Relaxed structures from a DFT study of an adlayer of Al(CH3) on Al/Sc-terminated Al3Sc(111)

They can include metastable forms and reference structures, such as a clean host or a free molecule. Learned potentials proposed many of the starting structures, and made any amorphous part.

A slab (Al56C8H24Sc16), relaxed in rev-vdW-DF2 with the first 32 atoms held:
104
Lattice="11.5808 0 0 -5.7904 10.0292 0 0 0 27.5" pbc="T T F"
Sc 0 0 6
Al 2.895 0 6
Sc 5.79 0 6
Al 8.686 0 6
Al -1.448 2.507 6
Al 1.448 2.507 6
Al 4.343 2.507 6
Al 7.238 2.507 6
Sc -2.895 5.015 6
Al 0 5.015 6
Sc 2.895 5.015 6
Al 5.79 5.015 6
Al -4.343 7.522 6
Al -1.448 7.522 6
Al 1.448 7.522 6
Al 4.343 7.522 6
Al 1.448 0.836 8.364
Al 4.343 0.836 8.364
Al 7.238 0.836 8.364
Al 10.133 0.836 8.364
Sc 0 3.343 8.364
Al 2.895 3.343 8.364
Sc 5.79 3.343 8.364
Al 8.686 3.343 8.364
Al -1.448 5.85 8.364
Al 1.448 5.85 8.364
Al 4.343 5.85 8.364
Al 7.238 5.85 8.364
Sc -2.895 8.358 8.364
Al 0 8.358 8.364
Sc 2.895 8.358 8.364
Al 5.79 8.358 8.364
Sc 8.687 1.679 10.72
Al -1.441 4.161 10.747
Al 4.366 4.181 10.733
Al 7.236 4.184 10.732
Al 2.9 6.714 10.732
Al -1.448 9.203 10.744
Al 4.335 9.198 10.735
Al -0.019 1.697 10.752
Sc 2.889 1.682 10.764
Al 5.802 1.705 10.767
Al 1.407 4.162 10.75
Al -2.904 6.695 10.753
Sc -0.001 6.683 10.764
Sc 5.789 6.691 10.761
Al -4.342 9.195 10.753
Al 1.486 9.191 10.768
Al 2.876 0.035 13.13
Sc 5.811 0.017 13.112
Sc 11.57 0.011 13.144
Al 1.4 2.478 13.122
Al -0.062 5.004 13.116
Sc 2.877 5.014 13.082
Al 5.827 5.004 13.146
Sc 8.683 5.01 13.136
Al -1.431 7.495 13.12
Al 4.349 7.567 13.136
Al -1.449 2.513 13.215
Al 4.326 2.482 13.179
Al 7.246 2.557 13.151
Al 1.405 7.532 13.175
Al 7.172 7.487 13.225
Al 2.938 10.02 13.168
Al 7.176 0.803 15.321
Al 1.407 4.18 15.255
Al 4.319 4.186 15.286
Al 2.89 6.682 15.283
Al -4.052 9.166 15.35
H 10.937 0.445 15.442
Al 4.229 0.755 15.376
H 8.738 4.239 15.419
Al -2.758 6.958 15.353
Al -0.156 8.302 15.387
C 0.123 0.004 16.125
C -2.838 5.117 16.108
H 7.833 5.02 16.719
H 5.373 9.305 16.747
H 0.447 0.842 16.762
H -1.959 4.965 16.754
H -0.295 3.162 16.905
C 0.635 3.739 17.021
C 7.947 1.265 17.08
C 5.145 4.193 17.084
C 3.333 7.382 17.079
H 8.934 0.793 17.208
H 8.092 2.355 17.158
H 5.944 3.445 17.184
H 3.094 8.448 17.192
C 3.853 1.058 17.317
H 5.58 5.187 17.272
H 4.413 7.254 17.252
C -0.016 7.883 17.338
H 3.038 1.78 17.473
H 0.188 6.816 17.517
H 1.333 3.142 17.629
H 0.401 4.651 17.594
H 3.559 0.111 17.795
H 4.745 1.435 17.841
H -0.97 8.128 17.83
H 0.777 8.467 17.829
H 7.301 0.945 17.913
H 4.392 4 17.863
H 2.798 6.824 17.864

A slab (Al56C8H24Sc16), relaxed in rev-vdW-DF2 with the first 32 atoms held:
104
Lattice="11.5808 0 0 -5.7904 10.0292 0 0 0 27.5" pbc="T T F"
Sc 0 0 6
Al 2.895 0 6
Sc 5.79 0 6
Al 8.686 0 6
Al -1.448 2.507 6
Al 1.448 2.507 6
Al 4.343 2.507 6
Al 7.238 2.507 6
Sc -2.895 5.015 6
Al 0 5.015 6
Sc 2.895 5.015 6
Al 5.79 5.015 6
Al -4.343 7.522 6
Al -1.448 7.522 6
Al 1.448 7.522 6
Al 4.343 7.522 6
Al 1.448 0.836 8.364
Al 4.343 0.836 8.364
Al 7.238 0.836 8.364
Al 10.133 0.836 8.364
Sc 0 3.343 8.364
Al 2.895 3.343 8.364
Sc 5.79 3.343 8.364
Al 8.686 3.343 8.364
Al -1.448 5.85 8.364
Al 1.448 5.85 8.364
Al 4.343 5.85 8.364
Al 7.238 5.85 8.364
Sc -2.895 8.358 8.364
Al 0 8.358 8.364
Sc 2.895 8.358 8.364
Al 5.79 8.358 8.364
Sc 8.687 1.679 10.72
Al -1.441 4.161 10.747
Al 1.407 4.162 10.75
Al 4.366 4.181 10.733
Al 7.236 4.184 10.732
Al 2.901 6.714 10.731
Al -1.448 9.203 10.744
Al 4.334 9.198 10.735
Al -0.019 1.697 10.751
Sc 2.889 1.681 10.764
Al 5.802 1.705 10.767
Al -2.903 6.695 10.753
Sc -0.001 6.683 10.764
Sc 5.789 6.691 10.761
Al -4.342 9.195 10.753
Al 1.486 9.191 10.768
Al 2.877 0.035 13.131
Sc 5.811 0.017 13.112
Sc 11.57 0.012 13.143
Al 1.4 2.478 13.12
Al -0.061 5.005 13.117
Sc 2.877 5.014 13.081
Al 5.828 5.005 13.145
Sc 8.683 5.01 13.137
Al -1.431 7.495 13.12
Al 4.348 7.567 13.136
Al -1.449 2.514 13.215
Al 4.327 2.482 13.178
Al 7.246 2.557 13.153
Al 1.405 7.532 13.175
Al 7.171 7.488 13.225
Al 2.939 10.019 13.166
Al 7.181 0.802 15.32
Al 1.409 4.174 15.254
Al 4.32 4.186 15.286
Al 2.888 6.679 15.283
H 10.939 0.447 15.444
Al 4.23 0.758 15.376
H 8.745 4.238 15.421
Al -2.762 6.958 15.351
Al -0.156 8.305 15.384
Al -4.052 9.166 15.351
C 0.123 0.006 16.127
C -2.835 5.118 16.109
H 7.837 5.018 16.721
H 5.374 9.305 16.748
H 0.449 0.842 16.765
H -1.954 4.97 16.754
H -0.303 3.172 16.906
C 0.642 3.726 17.021
C 7.957 1.257 17.079
C 5.148 4.202 17.083
C 3.325 7.386 17.078
H 8.96 0.813 17.185
H 8.07 2.349 17.176
H 5.949 3.457 17.188
H 3.082 8.452 17.186
C 3.869 1.058 17.321
H 5.581 5.198 17.267
H 4.404 7.261 17.255
C -0.027 7.867 17.332
H 3.052 1.776 17.485
H 0.182 6.8 17.501
H 1.332 3.102 17.611
H 0.436 4.633 17.61
H 3.582 0.107 17.797
H 4.764 1.435 17.839
H -0.984 8.102 17.823
H 0.76 8.451 17.832
H 7.332 0.9 17.913
H 4.397 4.011 17.865
H 2.788 6.83 17.863

A slab (Al56C8H24Sc16), relaxed in rev-vdW-DF2 with the first 32 atoms held:
104
Lattice="11.5808 0 0 -5.7904 10.0292 0 0 0 27.5" pbc="T T F"
Sc 0 0 6
Al 2.895 0 6
Sc 5.79 0 6
Al 8.686 0 6
Al -1.448 2.507 6
Al 1.448 2.507 6
Al 4.343 2.507 6
Al 7.238 2.507 6
Sc -2.895 5.015 6
Al 0 5.015 6
Sc 2.895 5.015 6
Al 5.79 5.015 6
Al -4.343 7.522 6
Al -1.448 7.522 6
Al 1.448 7.522 6
Al 4.343 7.522 6
Al 1.448 0.836 8.364
Al 4.343 0.836 8.364
Al 7.238 0.836 8.364
Al 10.133 0.836 8.364
Sc 0 3.343 8.364
Al 2.895 3.343 8.364
Sc 5.79 3.343 8.364
Al 8.686 3.343 8.364
Al -1.448 5.85 8.364
Al 1.448 5.85 8.364
Al 4.343 5.85 8.364
Al 7.238 5.85 8.364
Sc -2.895 8.358 8.364
Al 0 8.358 8.364
Sc 2.895 8.358 8.364
Al 5.79 8.358 8.364
Sc 8.687 1.679 10.72
Al -1.441 4.161 10.747
Al 1.407 4.162 10.75
Al 4.366 4.181 10.733
Al 7.236 4.184 10.732
Al 2.901 6.714 10.731
Al -1.448 9.203 10.744
Al 4.334 9.198 10.735
Al -0.019 1.697 10.751
Sc 2.889 1.682 10.764
Al 5.802 1.705 10.767
Al -2.903 6.695 10.753
Sc -0.001 6.683 10.764
Sc 5.789 6.691 10.761
Al -4.342 9.195 10.753
Al 1.486 9.191 10.768
Al 2.876 0.035 13.131
Sc 5.811 0.018 13.112
Sc 11.569 0.013 13.143
Al 1.4 2.478 13.12
Al -0.061 5.005 13.117
Sc 2.877 5.014 13.081
Al 5.827 5.005 13.145
Sc 8.683 5.011 13.137
Al -1.431 7.496 13.12
Al 4.348 7.568 13.136
Al -1.449 2.514 13.215
Al 4.326 2.483 13.177
Al 7.246 2.558 13.152
Al 1.405 7.532 13.176
Al 7.171 7.488 13.225
Al 2.939 10.02 13.168
Al 7.178 0.804 15.321
Al 1.408 4.175 15.254
Al 4.321 4.185 15.285
Al 2.888 6.679 15.284
H 10.936 0.444 15.446
Al 4.229 0.758 15.375
H 8.749 4.239 15.421
Al -2.76 6.96 15.352
Al -0.155 8.306 15.386
Al -4.054 9.166 15.351
C 0.123 0.007 16.128
C -2.836 5.119 16.109
H 7.834 5.018 16.718
H 0.449 0.845 16.763
H -1.957 4.973 16.757
H 5.376 9.307 16.752
H -0.314 3.191 16.905
C 0.639 3.73 17.021
C 7.952 1.262 17.08
C 5.152 4.198 17.081
C 3.327 7.38 17.08
H 8.941 0.793 17.203
H 8.094 2.352 17.162
H 5.949 3.449 17.185
H 3.09 8.448 17.189
C 3.857 1.065 17.316
H 5.591 5.191 17.263
H 4.406 7.249 17.258
C -0.027 7.882 17.336
H 3.059 1.806 17.473
H 0.153 6.811 17.515
H 1.32 3.094 17.608
H 0.447 4.638 17.614
H 3.539 0.123 17.791
H 4.757 1.419 17.843
H -0.975 8.149 17.829
H 0.779 8.448 17.827
H 7.31 0.936 17.913
H 4.401 4.012 17.865
H 2.786 6.826 17.863

A slab (Al56C8H24Sc16), relaxed in rev-vdW-DF2 with the first 32 atoms held:
104
Lattice="11.5808 0 0 -5.7904 10.0292 0 0 0 27.5" pbc="T T F"
Sc 0 0 6
Al 2.895 0 6
Sc 5.79 0 6
Al 8.686 0 6
Al -1.448 2.507 6
Al 1.448 2.507 6
Al 4.343 2.507 6
Al 7.238 2.507 6
Sc -2.895 5.015 6
Al 0 5.015 6
Sc 2.895 5.015 6
Al 5.79 5.015 6
Al -4.343 7.522 6
Al -1.448 7.522 6
Al 1.448 7.522 6
Al 4.343 7.522 6
Al 1.448 0.836 8.364
Al 4.343 0.836 8.364
Al 7.238 0.836 8.364
Al 10.133 0.836 8.364
Sc 0 3.343 8.364
Al 2.895 3.343 8.364
Sc 5.79 3.343 8.364
Al 8.686 3.343 8.364
Al -1.448 5.85 8.364
Al 1.448 5.85 8.364
Al 4.343 5.85 8.364
Al 7.238 5.85 8.364
Sc -2.895 8.358 8.364
Al 0 8.358 8.364
Sc 2.895 8.358 8.364
Al 5.79 8.358 8.364
Sc 8.687 1.679 10.72
Al -1.441 4.161 10.747
Al 1.407 4.162 10.75
Al 4.366 4.181 10.732
Al 7.236 4.184 10.732
Al 2.901 6.714 10.731
Al -1.448 9.202 10.744
Al 4.334 9.198 10.735
Al -0.019 1.697 10.751
Sc 2.889 1.681 10.764
Al 5.802 1.705 10.767
Al -2.903 6.695 10.753
Sc -0.001 6.683 10.764
Sc 5.789 6.691 10.761
Al -4.342 9.195 10.753
Al 1.486 9.191 10.768
Al 2.876 0.034 13.131
Sc 5.811 0.017 13.113
Sc 11.57 0.012 13.144
Al 1.4 2.478 13.12
Al -0.062 5.005 13.116
Sc 2.877 5.013 13.081
Al 5.827 5.005 13.146
Sc 8.682 5.01 13.137
Al -1.431 7.495 13.12
Al 4.348 7.567 13.135
Al -1.449 2.514 13.215
Al 4.326 2.482 13.177
Al 7.246 2.557 13.152
Al 1.406 7.532 13.177
Al 7.171 7.488 13.225
Al 2.939 10.02 13.168
Al 7.178 0.805 15.321
Al 1.407 4.176 15.254
Al 4.319 4.18 15.286
Al 2.893 6.677 15.283
H 10.941 0.451 15.449
Al 4.228 0.757 15.375
H 8.74 4.237 15.416
Al -2.759 6.958 15.351
Al -0.155 8.305 15.386
Al -4.054 9.163 15.351
C 0.124 0.004 16.131
C -2.836 5.116 16.105
H -1.956 4.964 16.749
H 7.836 5.017 16.718
H 5.372 9.303 16.749
H 0.454 0.837 16.772
H -0.276 3.131 16.908
C 0.638 3.734 17.021
C 7.95 1.264 17.08
H 8.135 2.349 17.144
C 5.15 4.194 17.082
C 3.33 7.377 17.081
H 8.918 0.758 17.224
H 5.957 3.454 17.182
H 3.078 8.441 17.195
C 3.852 1.051 17.317
H 5.577 5.192 17.269
H 4.411 7.261 17.253
C -0.014 7.875 17.335
H 3.009 1.74 17.476
H 0.233 6.818 17.507
H 1.35 3.163 17.638
H 0.376 4.645 17.582
H 3.597 0.092 17.796
H 4.73 1.462 17.838
H -0.98 8.078 17.825
H 0.751 8.489 17.834
H 7.285 0.98 17.912
H 4.402 3.995 17.864
H 2.8 6.813 17.864

A slab (Al58C10H30Sc16), relaxed in rev-vdW-DF2 with the first 32 atoms held:
114
Lattice="11.5808 0 0 -5.7904 10.0292 0 0 0 27.5" pbc="T T F"
Sc 0 0 6
Al 2.895 0 6
Sc 5.79 0 6
Al 8.686 0 6
Al -1.448 2.507 6
Al 1.448 2.507 6
Al 4.343 2.507 6
Al 7.238 2.507 6
Sc -2.895 5.015 6
Al 0 5.015 6
Sc 2.895 5.015 6
Al 5.79 5.015 6
Al -4.343 7.522 6
Al -1.448 7.522 6
Al 1.448 7.522 6
Al 4.343 7.522 6
Al 1.448 0.836 8.364
Al 4.343 0.836 8.364
Al 7.238 0.836 8.364
Al 10.133 0.836 8.364
Sc 0 3.343 8.364
Al 2.895 3.343 8.364
Sc 5.79 3.343 8.364
Al 8.686 3.343 8.364
Al -1.448 5.85 8.364
Al 1.448 5.85 8.364
Al 4.343 5.85 8.364
Al 7.238 5.85 8.364
Sc -2.895 8.358 8.364
Al 0 8.358 8.364
Sc 2.895 8.358 8.364
Al 5.79 8.358 8.364
Al -0.027 1.668 10.717
Sc 2.899 1.685 10.725
Al 5.78 1.674 10.724
Sc 8.676 1.676 10.738
Al 1.45 4.184 10.725
Al 4.368 4.184 10.748
Al 7.234 4.17 10.743
Al -2.888 6.688 10.743
Al -4.342 9.196 10.735
Al -1.454 9.183 10.717
Al 4.342 9.196 10.746
Al -1.415 4.145 10.77
Sc 0.011 6.688 10.793
Al 2.916 6.727 10.776
Sc 5.802 6.692 10.778
Al 1.479 9.195 10.752
Al 2.875 0.078 13.03
Al 1.347 2.502 12.993
Al 7.188 2.476 13.108
Sc 2.901 5.019 13.097
Sc 8.686 4.994 13.089
Al -1.486 7.518 13.126
Sc -0.052 10.006 13.08
Sc -0.001 0.006 13.165
Al 8.701 0.019 13.152
Al 0.017 4.995 13.243
Al 5.834 5.015 13.198
Al 7.218 7.547 13.162
Al 1.456 7.574 13.197
Al 4.327 7.564 13.239
Al 4.316 2.503 13.262
Al 10.118 2.489 13.267
Al 2.339 3.299 15.26
Al -3.847 9.316 15.291
H 11.022 0.401 15.421
Al 8.134 3.694 15.37
Al 4.315 5.271 15.403
Al 1.574 6.113 15.413
Al 1.313 9.576 15.352
Al 4.465 0.919 15.478
Al -1.206 5.441 15.54
Al -3.631 6.58 15.518
Al -1.342 8.239 15.843
C -5.646 9.809 16.031
H 5.383 8.899 16.303
H 8.957 0.495 16.8
H 0.282 0.381 16.943
H 0.477 2.712 16.89
H 3.168 8.765 16.939
C 2.516 9.647 16.914
C 1.569 2.752 16.999
H 6.923 2.287 17.174
C 7.79 2.957 17.16
H 1.917 1.756 17.291
C 4.748 5.044 17.317
C 4.574 1.462 17.403
C -1.146 4.777 17.444
C 1.883 6.452 17.36
C 7.417 6.767 17.45
H 8.663 2.386 17.504
H 4.575 2.548 17.547
H -1.175 3.684 17.533
H 5.653 4.447 17.472
H 2.873 6.878 17.558
H 6.515 7.387 17.558
H 1.809 3.445 17.818
H 3.908 4.532 17.808
H 4.883 6.008 17.824
H 1.137 7.136 17.776
C -0.974 8.341 17.829
H 5.486 1.054 17.861
H 7.622 3.758 17.895
H -0.234 5.127 17.943
H 1.821 5.504 17.912
H 1.997 9.722 17.881
H 3.725 1.051 17.966
H -2.009 5.18 17.993
H 7.243 5.82 17.974
H -3.344 7.288 17.963
H -0.045 8.851 18.116
H -0.959 7.33 18.261
H -1.806 8.895 18.289

A slab (Al58C10H30Sc16), relaxed in rev-vdW-DF2 with the first 32 atoms held:
114
Lattice="11.5808 0 0 -5.7904 10.0292 0 0 0 27.5" pbc="T T F"
Sc 0 0 6
Al 2.895 0 6
Sc 5.79 0 6
Al 8.686 0 6
Al -1.448 2.507 6
Al 1.448 2.507 6
Al 4.343 2.507 6
Al 7.238 2.507 6
Sc -2.895 5.015 6
Al 0 5.015 6
Sc 2.895 5.015 6
Al 5.79 5.015 6
Al -4.343 7.522 6
Al -1.448 7.522 6
Al 1.448 7.522 6
Al 4.343 7.522 6
Al 1.448 0.836 8.364
Al 4.343 0.836 8.364
Al 7.238 0.836 8.364
Al 10.133 0.836 8.364
Sc 0 3.343 8.364
Al 2.895 3.343 8.364
Sc 5.79 3.343 8.364
Al 8.686 3.343 8.364
Al -1.448 5.85 8.364
Al 1.448 5.85 8.364
Al 4.343 5.85 8.364
Al 7.238 5.85 8.364
Sc -2.895 8.358 8.364
Al 0 8.358 8.364
Sc 2.895 8.358 8.364
Al 5.79 8.358 8.364
Al -0.015 1.685 10.722
Sc 2.894 1.681 10.712
Al 5.785 1.692 10.747
Al -1.432 4.157 10.744
Al 4.348 4.18 10.744
Al 7.226 4.178 10.722
Al -2.892 6.704 10.732
Al -4.34 9.199 10.735
Al -1.446 9.193 10.721
Al 4.342 9.2 10.723
Sc 8.673 1.689 10.756
Al 1.425 4.165 10.753
Sc -0.002 6.685 10.837
Al 2.903 6.707 10.76
Sc 5.812 6.698 10.77
Al 1.471 9.191 10.751
Al 2.883 0.07 13.017
Al 1.375 2.489 13.059
Sc 2.862 5.012 13.109
Al 5.748 5.013 13.141
Sc 8.651 5.013 13.067
Al 4.297 7.57 13.123
Sc -0.019 10.018 13.076
Al 2.916 9.991 13.104
Sc 5.779 10.024 13.145
Al 4.308 2.469 13.248
Al 7.219 2.47 13.183
Al 10.134 2.479 13.17
Al -0.012 5.003 13.22
Al -1.524 7.547 13.157
Al 7.194 7.537 13.262
Al 1.422 7.547 13.364
H 10.705 0.015 15.239
Al 7.177 0.485 15.32
Al 2.658 3.317 15.326
Al 7.255 4.308 15.287
Al 4.233 5.854 15.303
Al -3.943 9.379 15.292
Al -1.495 4.327 15.358
Al 4.234 0.739 15.479
Al 1.366 5.85 15.491
Al -2.904 6.855 15.512
Al -0.332 8.234 15.455
C 0.049 0.042 15.87
H 0.135 1.073 16.235
H 5.558 9.43 16.722
H 5.779 7.207 16.832
H 9.104 1.097 16.924
C 8.233 0.431 16.987
C 4.788 6.756 16.97
C 1.983 2.844 17.137
C 6.61 3.805 17.087
H 2.824 9.433 17.115
C -1.395 3.609 17.21
H 5.525 3.934 17.191
H 4.075 7.566 17.187
H 1.885 1.758 17.266
H -0.937 2.612 17.25
H 6.845 2.759 17.32
H 1.006 3.303 17.305
C 4.556 1.228 17.412
C 1.694 5.955 17.471
C -3.153 6.7 17.512
C -0.364 8.241 17.465
H 4.5 2.301 17.606
H 9.165 3.521 17.608
H 5.527 0.872 17.776
H 7.093 4.436 17.846
H 2.554 5.341 17.761
H 4.824 6.095 17.848
H 7.397 6.418 17.758
H 1.904 6.991 17.767
H -1.211 8.83 17.826
H 7.663 0.692 17.89
H 2.656 3.212 17.922
H -0.835 4.271 17.887
H -0.475 7.225 17.857
H 0.556 8.674 17.882
H 3.778 0.742 18.02
H -2.478 5.979 17.996
H -2.969 7.689 17.955
H 0.829 5.611 18.055

A slab (Al58C10H30Sc16), relaxed in rev-vdW-DF2 with the first 32 atoms held:
114
Lattice="11.5808 0 0 -5.7904 10.0292 0 0 0 27.5" pbc="T T F"
Sc 0 0 6
Al 2.895 0 6
Sc 5.79 0 6
Al 8.686 0 6
Al -1.448 2.507 6
Al 1.448 2.507 6
Al 4.343 2.507 6
Al 7.238 2.507 6
Sc -2.895 5.015 6
Al 0 5.015 6
Sc 2.895 5.015 6
Al 5.79 5.015 6
Al -4.343 7.522 6
Al -1.448 7.522 6
Al 1.448 7.522 6
Al 4.343 7.522 6
Al 1.448 0.836 8.364
Al 4.343 0.836 8.364
Al 7.238 0.836 8.364
Al 10.133 0.836 8.364
Sc 0 3.343 8.364
Al 2.895 3.343 8.364
Sc 5.79 3.343 8.364
Al 8.686 3.343 8.364
Al -1.448 5.85 8.364
Al 1.448 5.85 8.364
Al 4.343 5.85 8.364
Al 7.238 5.85 8.364
Sc -2.895 8.358 8.364
Al 0 8.358 8.364
Sc 2.895 8.358 8.364
Al 5.79 8.358 8.364
Al -0.027 1.669 10.717
Sc 2.9 1.686 10.725
Al 5.781 1.675 10.725
Sc 8.677 1.676 10.738
Al 1.451 4.185 10.726
Al 4.368 4.184 10.748
Al 7.235 4.171 10.743
Al -2.887 6.689 10.743
Al -4.341 9.196 10.735
Al -1.453 9.183 10.717
Al 4.342 9.196 10.746
Al -1.414 4.145 10.77
Sc 0.011 6.688 10.793
Al 2.917 6.728 10.776
Sc 5.803 6.692 10.778
Al 1.48 9.196 10.752
Al 2.876 0.078 13.03
Al 1.348 2.503 12.993
Al 7.19 2.477 13.109
Sc 2.902 5.02 13.097
Sc 8.688 4.995 13.089
Al -1.484 7.519 13.127
Sc -0.05 10.007 13.08
Sc 0.001 0.007 13.166
Al 8.702 0.02 13.151
Al 0.019 4.995 13.242
Al 5.835 5.016 13.196
Al 7.219 7.548 13.163
Al 1.457 7.575 13.197
Al 4.328 7.565 13.24
Al 4.317 2.504 13.262
Al 10.12 2.49 13.266
Al 2.344 3.299 15.26
Al -3.844 9.32 15.292
H 11.022 0.399 15.421
Al 8.139 3.697 15.371
Al 4.319 5.272 15.402
Al 1.579 6.114 15.413
Al 1.317 9.582 15.352
Al 4.468 0.923 15.478
Al -1.202 5.445 15.539
Al -3.627 6.583 15.518
Al -1.338 8.244 15.841
C -5.642 9.813 16.033
H 5.391 8.902 16.311
H 8.96 0.501 16.801
H 0.286 0.391 16.941
H 0.483 2.717 16.894
H 3.175 8.77 16.931
C 2.522 9.651 16.912
C 1.575 2.757 17.001
H 6.937 2.283 17.177
C 7.799 2.959 17.162
H 1.923 1.761 17.295
C 4.754 5.047 17.315
C 4.581 1.468 17.403
C -1.139 4.784 17.444
C 1.89 6.457 17.359
H 8.676 2.394 17.506
H 4.586 2.554 17.546
H -1.165 3.691 17.534
H 5.66 4.45 17.469
C 7.424 6.769 17.452
H 2.881 6.882 17.555
H 6.521 7.388 17.562
H 1.816 3.452 17.818
H 3.915 4.536 17.808
H 4.89 6.011 17.821
H 1.145 7.142 17.775
C -0.968 8.347 17.827
H 5.493 1.059 17.861
H 7.626 3.759 17.895
H -0.228 5.137 17.943
H 1.827 5.51 17.913
H 2.005 9.72 17.881
H 3.732 1.059 17.968
H -2.003 5.186 17.993
H 7.252 5.822 17.975
H -3.337 7.291 17.964
H -0.039 8.857 18.113
H -0.953 7.337 18.259
H -1.799 8.901 18.287

A slab (Al58C10H30Sc16), relaxed in rev-vdW-DF2 with the first 32 atoms held:
114
Lattice="11.5808 0 0 -5.7904 10.0292 0 0 0 27.5" pbc="T T F"
Sc 0 0 6
Al 2.895 0 6
Sc 5.79 0 6
Al 8.686 0 6
Al -1.448 2.507 6
Al 1.448 2.507 6
Al 4.343 2.507 6
Al 7.238 2.507 6
Sc -2.895 5.015 6
Al 0 5.015 6
Sc 2.895 5.015 6
Al 5.79 5.015 6
Al -4.343 7.522 6
Al -1.448 7.522 6
Al 1.448 7.522 6
Al 4.343 7.522 6
Al 1.448 0.836 8.364
Al 4.343 0.836 8.364
Al 7.238 0.836 8.364
Al 10.133 0.836 8.364
Sc 0 3.343 8.364
Al 2.895 3.343 8.364
Sc 5.79 3.343 8.364
Al 8.686 3.343 8.364
Al -1.448 5.85 8.364
Al 1.448 5.85 8.364
Al 4.343 5.85 8.364
Al 7.238 5.85 8.364
Sc -2.895 8.358 8.364
Al 0 8.358 8.364
Sc 2.895 8.358 8.364
Al 5.79 8.358 8.364
Al -0.027 1.669 10.717
Sc 2.899 1.686 10.725
Al 5.78 1.674 10.724
Sc 8.676 1.676 10.738
Al 1.45 4.185 10.726
Al 4.368 4.184 10.749
Al 7.233 4.171 10.743
Al -2.888 6.688 10.743
Al -4.342 9.196 10.735
Al -1.454 9.183 10.717
Al 4.341 9.196 10.746
Al -1.415 4.145 10.77
Sc 0.01 6.688 10.793
Al 2.916 6.727 10.776
Sc 5.802 6.692 10.778
Al 1.479 9.195 10.752
Al 2.875 0.079 13.031
Al 1.347 2.503 12.993
Al 7.188 2.478 13.106
Sc 2.901 5.02 13.098
Sc 8.686 4.995 13.088
Al -1.486 7.519 13.126
Sc -0.051 10.007 13.08
Sc -0.001 0.007 13.165
Al 8.7 0.02 13.153
Al 0.016 4.995 13.244
Al 5.834 5.017 13.2
Al 7.218 7.548 13.161
Al 1.456 7.575 13.197
Al 4.326 7.565 13.238
Al 4.316 2.504 13.264
Al 10.118 2.49 13.266
Al 2.338 3.302 15.259
Al -3.847 9.317 15.291
H 11.022 0.401 15.423
Al 8.133 3.696 15.368
Al 4.313 5.273 15.405
Al 1.573 6.116 15.414
Al 1.312 9.572 15.352
Al 4.466 0.918 15.478
Al -1.207 5.442 15.54
Al -3.633 6.58 15.516
Al -1.345 8.239 15.846
C -5.645 9.81 16.032
H 5.385 8.899 16.305
H 8.947 0.497 16.81
H 0.283 0.383 16.943
H 0.474 2.711 16.886
H 3.18 8.765 16.924
C 2.517 9.639 16.914
C 1.565 2.755 16.997
H 6.924 2.278 17.165
C 7.785 2.955 17.156
H 1.916 1.76 17.292
C 4.74 5.046 17.32
C 4.572 1.465 17.403
C -1.15 4.777 17.444
C 1.876 6.454 17.362
C 7.412 6.764 17.448
H 8.662 2.39 17.503
H 4.574 2.551 17.545
H -1.175 3.684 17.532
H 5.645 4.449 17.479
H 2.865 6.881 17.564
H 6.509 7.382 17.557
H 1.801 3.449 17.816
H 3.898 4.534 17.808
H 4.873 6.009 17.829
H 1.127 7.137 17.776
C -0.982 8.344 17.833
H 5.484 1.058 17.863
H 7.608 3.753 17.891
H -0.242 5.13 17.947
H 1.813 5.506 17.913
H 2 9.694 17.883
H 3.722 1.055 17.965
H -2.016 5.176 17.991
H 7.239 5.815 17.97
H -3.35 7.284 17.963
H -0.055 8.854 18.122
H -0.968 7.333 18.266
H -1.816 8.898 18.29
